Relaxed structures from a DFT study of HfCl4 adsorbed on β-Si3N4(0001) with 6.0 NH2 and 6.0 NH per nm²

They can include metastable forms and reference structures, such as a clean host or a free molecule. Learned potentials proposed many of the starting structures, and made any amorphous part.

A slab (Cl4H45HfN69Si45), relaxed in r2SCAN+rVV10 with the first 60 atoms held:
164
Lattice="13.1581 0 0 -6.5791 11.3953 0 0 0 30" pbc="T T F"
H 10.907 0.976 5
H 6.859 1.361 5
H 1.971 1.461 5
H 4.328 4.775 5
H 0.28 5.159 5
H 8.55 5.26 5
H -2.251 8.573 5
H 6.859 8.957 5
H 1.971 9.058 5
H 4.546 1.866 5.36
H -0.657 2.727 5.36
H 9.268 3.005 5.359
H -2.033 5.664 5.36
H 5.922 6.525 5.36
H 2.689 6.803 5.359
H 4.546 9.463 5.36
H -0.657 10.323 5.36
H -3.89 10.602 5.359
N 8.772 0 6.197
Si 10.487 0.212 6.197
Si 7.731 1.379 6.197
Si 1.52 2.207 6.197
N -0.203 2.392 6.197
N 4.609 2.426 6.197
N 8.752 2.779 6.197
N 2.193 3.798 6.197
Si 3.908 4.011 6.197
Si 1.152 5.177 6.197
Si 8.099 6.006 6.197
N -1.97 6.225 6.197
N 6.376 6.191 6.197
N 2.173 6.577 6.197
N -4.386 7.597 6.197
Si -2.672 7.809 6.197
Si 7.731 8.975 6.197
Si 1.52 9.804 6.197
N -0.203 9.989 6.197
N 4.609 10.023 6.197
N -4.406 10.375 6.197
N 4.386 0 7.649
N 10.985 1.02 7.649
N 1.97 1.372 7.649
N 6.782 1.406 7.649
Si 5.059 1.591 7.649
Si -1.152 2.42 7.649
Si 9.251 3.586 7.649
N -2.193 3.799 7.649
N 4.406 4.818 7.649
N 0.203 5.205 7.649
N 8.549 5.171 7.649
Si -1.52 5.389 7.649
Si 5.427 6.218 7.649
Si 2.672 7.384 7.649
N 4.386 7.597 7.649
N -2.173 8.617 7.649
N 1.97 8.969 7.649
N 6.782 9.003 7.649
Si 5.059 9.188 7.649
Si -1.152 10.017 7.649
Si -3.908 11.183 7.649
N 8.772 0.001 9.127
Si 10.492 0.202 9.1
Si 7.737 1.39 9.102
Si 1.507 2.207 9.103
N -0.217 2.392 9.092
N 4.616 2.412 9.096
N 8.758 2.792 9.092
N 2.193 3.797 9.128
Si 3.912 3.999 9.104
Si 1.159 5.187 9.101
Si 8.091 6.007 9.101
N -1.961 6.212 9.093
N 6.362 6.196 9.102
N 2.182 6.589 9.094
N -4.386 7.6 9.129
Si -2.664 7.796 9.102
Si 7.738 8.986 9.1
Si 1.503 9.807 9.101
N -0.222 9.989 9.097
N 4.619 10.011 9.095
N -4.404 10.392 9.102
N 10.995 1.003 10.549
N 8.556 5.184 10.547
N 1.95 1.378 10.561
N 6.791 1.412 10.553
Si 5.073 1.582 10.557
Si -1.159 2.41 10.553
Si 9.249 3.601 10.552
N -2.191 3.796 10.643
N 4.4 4.806 10.56
N 0.216 5.22 10.553
Si -1.504 5.384 10.554
Si 5.415 6.204 10.56
Si 2.663 7.403 10.553
N -2.174 8.597 10.557
N 1.957 8.978 10.551
N 6.793 9.007 10.562
Si 5.069 9.184 10.553
Si -1.168 10.001 10.56
Si -3.922 11.199 10.57
N 4.384 7.598 10.656
N -2.202 11.39 10.66
N -0.154 2.422 11.934
N 4.573 2.455 11.939
N 8.749 2.719 11.926
N -2.007 6.247 11.935
N 6.436 6.191 11.935
N 2.164 6.53 11.934
N -0.156 10.007 11.935
N 4.555 10.053 11.944
Si 10.471 0.247 12.015
Si 7.718 1.358 12.018
Si 1.539 2.216 12.025
Si 3.892 4.016 12.019
Si 1.136 5.166 12.021
Si 8.134 5.985 12.027
Si -2.665 7.817 12.029
Si 7.75 8.936 12.006
Si 1.535 9.806 12.017
N -4.431 10.327 11.966
N 2.189 3.81 12.169
N -4.38 7.584 12.187
N 2.194 11.393 12.171
H 4.154 1.825 12.625
H 9.506 2.669 12.609
H -0.503 3.092 12.619
H -2.411 5.616 12.627
H 4.052 9.434 12.584
H -0.504 10.665 12.632
H 2.882 6.566 12.651
H -3.674 10.292 12.651
H 5.9 6.17 12.794
H 6.004 9.748 13.208
H 6.074 8.155 13.316
N 10.904 1.173 13.401
N 6.729 1.274 13.428
N 2.122 1.414 13.427
N 0.15 5.092 13.431
N 8.709 5.146 13.409
N -2.222 8.712 13.419
N 2.113 8.977 13.416
N 6.663 8.985 13.441
H 11.885 1.374 13.534
H 8.426 4.185 13.53
N 4.369 4.865 13.46
H 1.848 0.466 13.629
H 6.046 1.999 13.588
H -0.518 5.829 13.603
H 1.748 8.058 13.617
H -1.252 8.92 13.594
H 5.287 4.673 13.838
H 3.697 4.804 14.214
H 10.496 0.836 14.261
H 7.209 1.02 14.279
H 2.159 1.966 14.271
H 0.606 4.792 14.28
H 8.644 5.661 14.275
H -2.743 8.557 14.269
H 2.191 9.534 14.256
Cl -4.364 10.203 15.546
Cl 6.628 6.639 15.564
Cl 4.742 10.096 15.733
Hf 6.801 8.98 15.78
Cl 6.968 8.895 18.12

A slab (Cl4H45HfN69Si45), relaxed in r2SCAN+rVV10 with the first 60 atoms held:
164
Lattice="13.1581 0 0 -6.5791 11.3953 0 0 0 30" pbc="T T F"
H 10.907 0.976 5
H 6.859 1.361 5
H 1.971 1.461 5
H 4.328 4.775 5
H 0.28 5.159 5
H 8.55 5.26 5
H -2.251 8.573 5
H 6.859 8.957 5
H 1.971 9.058 5
H 4.546 1.866 5.36
H -0.657 2.727 5.36
H 9.268 3.005 5.359
H -2.033 5.664 5.36
H 5.922 6.525 5.36
H 2.689 6.803 5.359
H 4.546 9.463 5.36
H -0.657 10.323 5.36
H -3.89 10.602 5.359
N 8.772 0 6.197
Si 10.487 0.212 6.197
Si 7.731 1.379 6.197
Si 1.52 2.207 6.197
N -0.203 2.392 6.197
N 4.609 2.426 6.197
N 8.752 2.779 6.197
N 2.193 3.798 6.197
Si 3.908 4.011 6.197
Si 1.152 5.177 6.197
Si 8.099 6.006 6.197
N -1.97 6.225 6.197
N 6.376 6.191 6.197
N 2.173 6.577 6.197
N -4.386 7.597 6.197
Si -2.672 7.809 6.197
Si 7.731 8.975 6.197
Si 1.52 9.804 6.197
N -0.203 9.989 6.197
N 4.609 10.023 6.197
N -4.406 10.375 6.197
N 4.386 0 7.649
N 10.985 1.02 7.649
N 1.97 1.372 7.649
N 6.782 1.406 7.649
Si 5.059 1.591 7.649
Si -1.152 2.42 7.649
Si 9.251 3.586 7.649
N -2.193 3.799 7.649
N 4.406 4.818 7.649
N 0.203 5.205 7.649
N 8.549 5.171 7.649
Si -1.52 5.389 7.649
Si 5.427 6.218 7.649
Si 2.672 7.384 7.649
N 4.386 7.597 7.649
N -2.173 8.617 7.649
N 1.97 8.969 7.649
N 6.782 9.003 7.649
Si 5.059 9.188 7.649
Si -1.152 10.017 7.649
Si -3.908 11.183 7.649
N 8.77 -0.001 9.123
Si 10.489 0.203 9.101
Si 7.737 1.389 9.103
Si 1.502 2.207 9.102
N -0.222 2.392 9.095
N 4.621 2.417 9.101
N 8.758 2.792 9.094
N 2.193 3.797 9.126
Si 3.91 3.997 9.092
Si 1.154 5.184 9.103
Si 8.09 6.006 9.102
N -1.962 6.211 9.095
N 6.363 6.188 9.091
N 2.185 6.584 9.101
N -4.384 7.596 9.126
Si -2.663 7.797 9.103
Si 7.742 8.988 9.101
Si 1.506 9.804 9.107
N -0.22 9.988 9.097
N 4.617 10.013 9.094
N -4.397 10.392 9.096
N 4.402 4.81 10.549
Si 5.415 6.218 10.539
Si 5.083 9.187 10.549
N 10.988 0.999 10.555
N 1.949 1.385 10.557
N 6.799 1.421 10.559
Si 5.084 1.594 10.566
Si -1.169 2.408 10.556
Si 9.24 3.598 10.559
N 10.957 3.797 10.647
N 0.21 5.19 10.553
N 8.519 5.17 10.559
Si -1.506 5.38 10.557
Si 2.667 7.402 10.559
N 4.39 7.603 10.634
N -2.174 8.602 10.556
N 1.957 8.979 10.568
N 6.8 9.009 10.553
Si -1.17 10.008 10.557
Si -3.913 11.21 10.557
N 4.386 0.012 10.654
N -0.171 2.413 11.938
N 8.745 2.728 11.942
N 6.409 6.238 11.947
N -2.018 6.253 11.935
N 2.178 6.524 11.947
N -0.173 10.01 11.943
N 4.573 10.051 11.933
N -4.409 10.331 11.931
Si 10.481 0.228 12.024
Si 7.727 1.359 12.027
Si 1.518 2.197 12.033
N 4.589 2.475 11.961
Si 3.859 4.003 11.977
Si 1.129 5.171 12.03
Si 8.12 6.004 12.024
Si -2.686 7.826 12.022
Si 7.734 8.969 12.018
Si 1.518 9.822 12.028
N 2.179 3.799 12.174
N 8.766 7.593 12.169
N 2.203 11.394 12.15
H 9.491 2.703 12.635
H -0.523 3.058 12.643
H -2.413 5.624 12.632
H 6.137 7.021 12.55
H -3.674 10.314 12.635
H -0.502 10.705 12.616
H 4.202 1.843 12.663
H 2.154 7.171 12.742
H 4.391 9.419 12.703
H 5.375 5.293 13.094
H 3.879 5.887 13.161
N 10.909 1.105 13.44
N 6.749 1.236 13.431
N 2.067 1.376 13.424
N 4.399 5.016 13.363
N 0.161 5.129 13.444
N 8.648 5.174 13.436
N -2.274 8.728 13.43
N 6.745 8.89 13.423
N 1.88 8.942 13.468
H 1.767 0.435 13.618
H 11.88 1.305 13.628
H 8.34 4.223 13.575
H -0.53 5.849 13.588
H -1.317 9.002 13.583
H 6.087 1.951 13.686
H 6.154 9.668 13.673
H 1.121 8.503 13.969
H 2.597 9.224 14.116
H 7.152 8.471 14.246
H 7.208 0.869 14.253
H 10.405 0.867 14.282
H 2.262 1.906 14.261
H 0.631 4.879 14.304
H 8.581 5.701 14.296
H -2.734 8.456 14.286
Cl 4.252 7.379 15.293
Cl 4.439 2.584 15.44
Hf 4.311 4.971 15.556
Cl 2.209 4.923 16.595
Cl 6.318 5.102 16.756

A slab (Cl4H45HfN69Si45), relaxed in r2SCAN+rVV10 with the first 60 atoms held:
164
Lattice="13.1581 0 0 -6.5791 11.3953 0 0 0 30" pbc="T T F"
H 10.907 0.976 5
H 6.859 1.361 5
H 1.971 1.461 5
H 4.328 4.775 5
H 0.28 5.159 5
H 8.55 5.26 5
H -2.251 8.573 5
H 6.859 8.957 5
H 1.971 9.058 5
H 4.546 1.866 5.36
H -0.657 2.727 5.36
H 9.268 3.005 5.359
H -2.033 5.664 5.36
H 5.922 6.525 5.36
H 2.689 6.803 5.359
H 4.546 9.463 5.36
H -0.657 10.323 5.36
H -3.89 10.602 5.359
N 8.772 0 6.197
Si 10.487 0.212 6.197
Si 7.731 1.379 6.197
Si 1.52 2.207 6.197
N -0.203 2.392 6.197
N 4.609 2.426 6.197
N 8.752 2.779 6.197
N 2.193 3.798 6.197
Si 3.908 4.011 6.197
Si 1.152 5.177 6.197
Si 8.099 6.006 6.197
N -1.97 6.225 6.197
N 6.376 6.191 6.197
N 2.173 6.577 6.197
N -4.386 7.597 6.197
Si -2.672 7.809 6.197
Si 7.731 8.975 6.197
Si 1.52 9.804 6.197
N -0.203 9.989 6.197
N 4.609 10.023 6.197
N -4.406 10.375 6.197
N 4.386 0 7.649
N 10.985 1.02 7.649
N 1.97 1.372 7.649
N 6.782 1.406 7.649
Si 5.059 1.591 7.649
Si -1.152 2.42 7.649
Si 9.251 3.586 7.649
N -2.193 3.799 7.649
N 4.406 4.818 7.649
N 0.203 5.205 7.649
N 8.549 5.171 7.649
Si -1.52 5.389 7.649
Si 5.427 6.218 7.649
Si 2.672 7.384 7.649
N 4.386 7.597 7.649
N -2.173 8.617 7.649
N 1.97 8.969 7.649
N 6.782 9.003 7.649
Si 5.059 9.188 7.649
Si -1.152 10.017 7.649
Si -3.908 11.183 7.649
N 8.771 0.001 9.126
Si 10.491 0.202 9.102
Si 7.737 1.39 9.102
Si 1.503 2.208 9.101
N -0.221 2.391 9.095
N 4.622 2.417 9.101
N 8.758 2.792 9.095
N 2.194 3.798 9.123
Si 3.912 3.999 9.098
Si 1.155 5.183 9.101
Si 8.087 6.006 9.101
N -1.963 6.211 9.094
N 6.361 6.188 9.094
N 2.186 6.584 9.101
N -4.386 7.596 9.127
Si -2.665 7.797 9.101
Si 7.742 8.988 9.1
Si 1.507 9.806 9.104
N -0.219 9.989 9.095
N 4.617 10.012 9.094
N -4.396 10.39 9.095
N 0.209 5.194 10.548
N 10.991 0.999 10.556
N 1.952 1.382 10.553
N 6.797 1.418 10.557
Si 5.081 1.596 10.568
Si -1.167 2.408 10.559
Si 9.239 3.598 10.561
N 4.404 4.807 10.559
N 8.524 5.172 10.556
Si -1.507 5.381 10.555
Si 5.418 6.212 10.551
Si 2.67 7.403 10.555
N 4.392 7.601 10.643
N -2.172 8.605 10.552
N 1.961 8.98 10.561
N 6.799 9.015 10.553
Si 5.082 9.187 10.551
Si -1.168 10.009 10.554
Si -3.911 11.206 10.555
N 4.387 0.011 10.654
N 10.958 3.796 10.651
N -0.166 2.408 11.942
N 8.739 2.724 11.944
N -2.017 6.256 11.931
N 2.16 6.53 11.934
N -0.166 10.005 11.938
N 4.572 10.05 11.936
N -4.405 10.331 11.933
Si 10.483 0.228 12.024
Si 7.724 1.352 12.023
Si 1.527 2.201 12.023
N 4.58 2.47 11.966
Si 3.86 4.009 11.999
Si 1.124 5.17 12.024
Si 8.126 6.009 12.02
N 6.418 6.23 11.95
Si -2.682 7.829 12.017
Si 7.732 8.97 12.016
Si 1.525 9.816 12.019
N 2.174 3.803 12.156
N -4.388 7.6 12.168
N 2.204 11.39 12.164
H 4.157 1.831 12.641
H 9.484 2.703 12.638
H -0.512 3.07 12.636
H -2.429 5.627 12.619
H 6.134 6.99 12.575
H -3.657 10.296 12.625
H -0.496 10.692 12.618
H 4.284 9.406 12.666
H 2.294 7.097 12.768
H 5.36 5.211 13.206
H 3.882 5.832 13.278
N 10.91 1.113 13.437
N 6.72 1.218 13.416
N 2.117 1.383 13.414
N 4.384 4.95 13.435
N 0.149 5.13 13.431
N 8.697 5.184 13.42
N -2.263 8.731 13.426
N 6.736 8.889 13.42
N 1.972 8.959 13.464
H 1.811 0.435 13.576
H 11.882 1.319 13.615
H 6.089 1.978 13.621
H 8.351 4.25 13.583
H -0.554 5.837 13.571
H -1.299 8.98 13.579
H 6.112 9.652 13.626
H 1.271 8.365 13.884
H 2.409 9.508 14.191
H 7.212 0.946 14.256
H 10.415 0.875 14.283
H 2.123 1.929 14.264
H 0.604 4.848 14.288
H 8.64 5.726 14.272
H -2.718 8.444 14.281
H 7.181 8.546 14.259
Cl 4.381 7.287 15.437
Cl 6.381 3.727 15.586
Cl 2.322 3.841 15.801
Hf 4.391 4.953 15.774
Cl 4.533 5.143 18.11

A slab (Cl4H45HfN69Si45), relaxed in r2SCAN+rVV10 with the first 60 atoms held:
164
Lattice="13.1581 0 0 -6.5791 11.3953 0 0 0 30" pbc="T T F"
H 10.907 0.976 5
H 6.859 1.361 5
H 1.971 1.461 5
H 4.328 4.775 5
H 0.28 5.159 5
H 8.55 5.26 5
H -2.251 8.573 5
H 6.859 8.957 5
H 1.971 9.058 5
H 4.546 1.866 5.36
H -0.657 2.727 5.36
H 9.268 3.005 5.359
H -2.033 5.664 5.36
H 5.922 6.525 5.36
H 2.689 6.803 5.359
H 4.546 9.463 5.36
H -0.657 10.323 5.36
H -3.89 10.602 5.359
N 8.772 0 6.197
Si 10.487 0.212 6.197
Si 7.731 1.379 6.197
Si 1.52 2.207 6.197
N -0.203 2.392 6.197
N 4.609 2.426 6.197
N 8.752 2.779 6.197
N 2.193 3.798 6.197
Si 3.908 4.011 6.197
Si 1.152 5.177 6.197
Si 8.099 6.006 6.197
N -1.97 6.225 6.197
N 6.376 6.191 6.197
N 2.173 6.577 6.197
N -4.386 7.597 6.197
Si -2.672 7.809 6.197
Si 7.731 8.975 6.197
Si 1.52 9.804 6.197
N -0.203 9.989 6.197
N 4.609 10.023 6.197
N -4.406 10.375 6.197
N 4.386 0 7.649
N 10.985 1.02 7.649
N 1.97 1.372 7.649
N 6.782 1.406 7.649
Si 5.059 1.591 7.649
Si -1.152 2.42 7.649
Si 9.251 3.586 7.649
N -2.193 3.799 7.649
N 4.406 4.818 7.649
N 0.203 5.205 7.649
N 8.549 5.171 7.649
Si -1.52 5.389 7.649
Si 5.427 6.218 7.649
Si 2.672 7.384 7.649
N 4.386 7.597 7.649
N -2.173 8.617 7.649
N 1.97 8.969 7.649
N 6.782 9.003 7.649
Si 5.059 9.188 7.649
Si -1.152 10.017 7.649
Si -3.908 11.183 7.649
N 8.774 0 9.123
Si 10.494 0.199 9.1
Si 7.74 1.389 9.101
Si 1.506 2.211 9.097
N -0.218 2.388 9.101
N 4.609 2.411 9.102
N 8.761 2.793 9.094
N 2.19 3.798 9.135
Si 3.912 4.003 9.105
Si 1.158 5.192 9.105
Si 8.084 6.006 9.102
N -1.958 6.211 9.096
N 6.359 6.186 9.094
N 2.183 6.588 9.092
N -4.387 7.598 9.127
Si -2.666 7.795 9.101
Si 7.737 8.987 9.103
Si 1.507 9.805 9.101
N -0.219 9.989 9.094
N 4.618 10.01 9.093
N -4.402 10.394 9.097
N 10.992 0.998 10.555
N 1.959 1.383 10.564
N 6.797 1.41 10.554
Si 5.08 1.585 10.559
Si -1.167 2.402 10.563
Si 9.25 3.607 10.554
N 4.394 4.808 10.557
N 0.223 5.22 10.564
N 8.537 5.179 10.554
Si -1.499 5.387 10.561
Si 5.414 6.205 10.556
Si 2.673 7.4 10.552
N 4.39 7.599 10.641
N -2.177 8.603 10.553
N 1.948 8.967 10.55
N 6.796 9.024 10.557
Si 5.076 9.185 10.555
Si -1.163 10 10.554
Si -3.908 11.195 10.556
N -2.187 3.798 10.652
N -2.192 11.393 10.653
N 4.564 2.463 11.933
N 8.751 2.731 11.929
N 6.427 6.218 11.93
N -2.021 6.257 11.934
N 2.188 6.529 11.934
N -0.163 10.001 11.938
N 4.567 10.047 11.937
Si 10.466 0.217 12.015
Si 7.742 1.36 12.009
Si 1.528 2.256 11.987
N -0.159 2.408 11.96
Si 3.913 4.042 12.041
Si 1.141 5.189 12.04
Si 8.12 6.01 12.021
Si -2.685 7.827 12.019
Si 7.714 8.961 12.026
Si 1.533 9.791 12.017
N -4.406 10.332 11.95
N 2.184 11.377 12.145
N 2.198 3.811 12.215
N -4.389 7.605 12.178
H 9.503 2.682 12.617
H -2.425 5.625 12.625
H 2.931 6.507 12.631
H 6.075 6.874 12.626
H 4.153 9.414 12.62
H -3.625 10.216 12.6
H -0.528 10.643 12.637
H -0.508 3.072 12.652
H 4.761 1.976 12.8
H 1.438 0.433 13.414
H 2.931 1.015 13.365
N 10.845 1.129 13.41
N 6.786 1.326 13.441
N 4.368 4.926 13.435
N 0.137 5.143 13.423
N 8.687 5.187 13.425
N -2.261 8.743 13.423
N 6.725 8.903 13.434
N 2.098 8.977 13.427
N 1.962 1.315 13.488
H -0.548 5.872 13.544
H 11.793 1.382 13.633
H 8.401 4.232 13.577
H 5.344 5.137 13.575
H 1.784 8.036 13.608
H -1.282 8.919 13.595
H 6.034 9.624 13.58
H 6.389 2.18 13.802
H 7.164 0.79 14.209
H 10.334 0.903 14.251
H 3.906 4.687 14.303
H 0.56 4.875 14.301
H 8.671 5.72 14.282
H -2.732 8.46 14.271
H 7.193 8.654 14.294
H 2.124 9.528 14.273
Cl 4.37 1.683 15.402
Cl -0.331 2.46 15.46
Hf 2.006 2.068 15.615
Cl 2.379 4.282 16.335
Cl 1.768 0.404 17.218

A slab (Cl4H45HfN69Si45), relaxed in r2SCAN+rVV10 with the first 60 atoms held:
164
Lattice="13.1581 0 0 -6.5791 11.3953 0 0 0 30" pbc="T T F"
H 10.907 0.976 5
H 6.859 1.361 5
H 1.971 1.461 5
H 4.328 4.775 5
H 0.28 5.159 5
H 8.55 5.26 5
H -2.251 8.573 5
H 6.859 8.957 5
H 1.971 9.058 5
H 4.546 1.866 5.36
H -0.657 2.727 5.36
H 9.268 3.005 5.359
H -2.033 5.664 5.36
H 5.922 6.525 5.36
H 2.689 6.803 5.359
H 4.546 9.463 5.36
H -0.657 10.323 5.36
H -3.89 10.602 5.359
N 8.772 0 6.197
Si 10.487 0.212 6.197
Si 7.731 1.379 6.197
Si 1.52 2.207 6.197
N -0.203 2.392 6.197
N 4.609 2.426 6.197
N 8.752 2.779 6.197
N 2.193 3.798 6.197
Si 3.908 4.011 6.197
Si 1.152 5.177 6.197
Si 8.099 6.006 6.197
N -1.97 6.225 6.197
N 6.376 6.191 6.197
N 2.173 6.577 6.197
N -4.386 7.597 6.197
Si -2.672 7.809 6.197
Si 7.731 8.975 6.197
Si 1.52 9.804 6.197
N -0.203 9.989 6.197
N 4.609 10.023 6.197
N -4.406 10.375 6.197
N 4.386 0 7.649
N 10.985 1.02 7.649
N 1.97 1.372 7.649
N 6.782 1.406 7.649
Si 5.059 1.591 7.649
Si -1.152 2.42 7.649
Si 9.251 3.586 7.649
N -2.193 3.799 7.649
N 4.406 4.818 7.649
N 0.203 5.205 7.649
N 8.549 5.171 7.649
Si -1.52 5.389 7.649
Si 5.427 6.218 7.649
Si 2.672 7.384 7.649
N 4.386 7.597 7.649
N -2.173 8.617 7.649
N 1.97 8.969 7.649
N 6.782 9.003 7.649
Si 5.059 9.188 7.649
Si -1.152 10.017 7.649
Si -3.908 11.183 7.649
N 8.772 -0.001 9.118
Si 10.49 0.204 9.1
Si 7.735 1.385 9.1
Si 1.506 2.204 9.106
N -0.219 2.379 9.099
N 4.621 2.408 9.103
N 8.767 2.784 9.095
N 2.196 3.792 9.124
Si 3.916 3.994 9.104
Si 1.165 5.184 9.099
Si 8.085 6.006 9.104
N -1.956 6.219 9.095
N 6.359 6.186 9.095
N 2.186 6.584 9.085
N 8.768 7.597 9.121
Si -2.671 7.799 9.101
Si 7.737 8.989 9.102
Si 1.502 9.805 9.096
N -0.224 9.993 9.101
N 4.621 10.018 9.096
N -4.399 10.39 9.097
Si 9.279 3.613 10.534
Si -1.48 5.391 10.548
Si 5.403 6.206 10.549
Si 2.668 7.401 10.54
N 1.942 8.966 10.538
N 10.975 1.013 10.573
N 1.937 1.374 10.566
N 6.794 1.394 10.565
Si 5.077 1.582 10.57
Si -1.159 2.413 10.563
N -2.166 3.811 10.602
N 4.414 4.79 10.56
N 0.235 5.214 10.558
N 8.54 5.18 10.563
N 4.384 7.604 10.629
N -2.186 8.596 10.559
N 6.795 9.026 10.556
Si 5.078 9.186 10.555
Si -1.18 10 10.557
Si -3.922 11.199 10.563
N 4.376 -0.001 10.657
N 8.821 2.733 11.918
N -2.006 6.245 11.933
N 6.394 6.241 11.932
N 2.201 6.515 11.914
N -0.176 9.98 11.94
N 4.561 10.045 11.948
N -4.417 10.326 11.946
Si 10.431 0.198 11.995
Si 7.786 1.393 11.989
Si 1.523 2.197 12.039
N -0.187 2.411 11.976
N 4.611 2.448 11.97
Si 3.906 4.013 12.032
Si 1.174 5.163 12.022
Si 8.08 6.022 12.016
Si -2.686 7.809 12.025
Si 7.722 8.958 12.022
Si 1.517 9.773 12.009
N -4.387 7.597 12.147
N 2.16 11.371 12.097
N 2.198 3.778 12.168
H -0.508 3.128 12.63
H 2.95 6.481 12.604
H 6.068 6.945 12.594
H 4.103 9.403 12.601
H -3.683 10.324 12.65
H 4.202 1.826 12.668
H 8.643 3.433 12.659
H -2.114 5.626 12.729
H -0.648 10.339 12.76
N 2.095 1.373 13.442
N 4.31 4.935 13.429
N 0.227 5.14 13.444
N 8.335 5.09 13.438
N 6.73 8.849 13.426
N 2.125 8.95 13.381
H 11.582 1.572 13.537
H 1.858 7.985 13.502
N -2.243 8.662 13.465
H 1.743 0.443 13.615
N 10.815 0.901 13.603
N 7.219 1.648 13.638
H 5.269 5.206 13.574
H 6.04 9.561 13.6
H 6.634 2.473 13.746
H -0.366 5.908 13.709
H -1.269 8.663 13.733
H 9.198 5.109 13.964
H 6.751 0.88 14.108
H 7.566 5.06 14.093
H 11.202 0.134 14.155
H 2.068 1.926 14.289
H 0.571 4.646 14.252
H 3.864 4.657 14.292
H -2.814 8.42 14.265
H 7.189 8.551 14.275
H 2.07 9.467 14.252
Cl 10.798 3.72 14.709
Hf 9.286 1.815 15.165
Cl 1.625 11.099 15.745
Cl 7.79 3.269 16.299
Cl 10.803 1.24 16.876

A slab (H45N69Si45), relaxed in r2SCAN+rVV10 with the first 60 atoms held:
159
Lattice="13.1581 0 0 -6.5791 11.3953 0 0 0 26" pbc="T T F"
H 10.907 0.976 5
H 6.859 1.361 5
H 1.971 1.461 5
H 4.328 4.775 5
H 0.28 5.159 5
H 8.55 5.26 5
H -2.251 8.573 5
H 6.859 8.957 5
H 1.971 9.058 5
H 4.546 1.866 5.36
H -0.657 2.727 5.36
H 9.268 3.005 5.359
H -2.033 5.664 5.36
H 5.922 6.525 5.36
H 2.689 6.803 5.359
H 4.546 9.463 5.36
H -0.657 10.323 5.36
H -3.89 10.602 5.359
N 8.772 0 6.197
Si 10.487 0.212 6.197
Si 7.731 1.379 6.197
Si 1.52 2.207 6.197
N -0.203 2.392 6.197
N 4.609 2.426 6.197
N 8.752 2.779 6.197
N 2.193 3.798 6.197
Si 3.908 4.011 6.197
Si 1.152 5.177 6.197
Si 8.099 6.006 6.197
N -1.97 6.225 6.197
N 6.376 6.191 6.197
N 2.173 6.577 6.197
N -4.386 7.597 6.197
Si -2.672 7.809 6.197
Si 7.731 8.975 6.197
Si 1.52 9.804 6.197
N -0.203 9.989 6.197
N 4.609 10.023 6.197
N -4.406 10.375 6.197
N 4.386 0 7.649
N 10.985 1.02 7.649
N 1.97 1.372 7.649
N 6.782 1.406 7.649
Si 5.059 1.591 7.649
Si -1.152 2.42 7.649
Si 9.251 3.586 7.649
N -2.193 3.799 7.649
N 4.406 4.818 7.649
N 0.203 5.205 7.649
N 8.549 5.171 7.649
Si -1.52 5.389 7.649
Si 5.427 6.218 7.649
Si 2.672 7.384 7.649
N 4.386 7.597 7.649
N -2.173 8.617 7.649
N 1.97 8.969 7.649
N 6.782 9.003 7.649
Si 5.059 9.188 7.649
Si -1.152 10.017 7.649
Si -3.908 11.183 7.649
N 8.772 0 9.131
Si 10.493 0.2 9.102
Si 7.738 1.39 9.102
Si 1.506 2.208 9.102
N -0.219 2.392 9.095
N 4.617 2.413 9.095
N 8.76 2.792 9.095
N 2.193 3.798 9.131
Si 3.914 3.999 9.103
Si 1.159 5.189 9.102
Si 8.085 6.006 9.102
N -1.962 6.212 9.095
N 6.36 6.19 9.095
N 2.181 6.59 9.095
N -4.386 7.597 9.132
Si -2.665 7.797 9.102
Si 7.738 8.988 9.102
Si 1.506 9.805 9.102
N -0.219 9.989 9.095
N 4.618 10.01 9.095
N -4.399 10.389 9.095
N 4.386 0 10.65
N 10.991 1.002 10.557
N 1.951 1.376 10.557
N 6.795 1.419 10.557
Si 5.075 1.586 10.557
Si -1.163 2.409 10.557
Si 9.246 3.602 10.557
N -2.193 3.799 10.649
N 4.41 4.801 10.557
N 0.216 5.218 10.557
N 8.532 5.175 10.557
Si -1.504 5.386 10.557
Si 5.415 6.207 10.557
Si 2.668 7.4 10.556
N 4.386 7.597 10.649
N -2.168 8.599 10.557
N 1.953 8.973 10.556
N 6.796 9.018 10.557
Si 5.076 9.184 10.558
Si -1.163 10.005 10.557
Si -3.913 11.198 10.556
N -0.158 2.421 11.939
N 4.562 2.452 11.939
N 8.753 2.725 11.939
N 6.421 6.218 11.938
N -2.018 6.251 11.938
N 2.175 6.523 11.938
N -0.157 10.016 11.938
N 4.562 10.048 11.94
N -4.404 10.322 11.939
Si 10.477 0.227 12.02
Si 7.723 1.362 12.019
Si 1.537 2.21 12.019
Si 3.897 4.025 12.02
Si 1.144 5.162 12.019
Si 8.116 6.008 12.02
Si -2.681 7.824 12.02
Si 7.724 8.96 12.02
Si 1.538 9.806 12.019
N 8.773 0 12.184
N 2.193 3.799 12.184
N -4.386 7.597 12.185
H 4.146 1.819 12.621
H 9.509 2.681 12.621
H -0.498 3.099 12.62
H -2.431 5.617 12.621
H 2.932 6.478 12.619
H 6.079 6.888 12.626
H 4.142 9.416 12.62
H -3.649 10.282 12.622
H -0.497 10.693 12.621
N 10.916 1.129 13.428
N 6.723 1.292 13.428
N 2.096 1.377 13.428
N 4.336 4.924 13.431
N 0.143 5.094 13.427
N 8.674 5.176 13.43
N -2.238 8.723 13.429
N 6.727 8.893 13.431
N 2.1 8.973 13.426
H 1.781 0.427 13.561
H 11.895 1.338 13.562
H 6.057 2.038 13.564
H 8.358 4.226 13.563
H 5.316 5.123 13.572
H -0.524 5.841 13.558
H 1.789 8.021 13.558
H -1.257 8.927 13.558
H 6.057 9.638 13.56
H 10.484 0.807 14.282
H 7.221 1.079 14.282
H 2.032 1.913 14.282
H 3.896 4.604 14.283
H 0.639 4.885 14.282
H 8.601 5.713 14.283
H -2.662 8.393 14.285
H 7.23 8.693 14.284
H 2.032 9.507 14.281
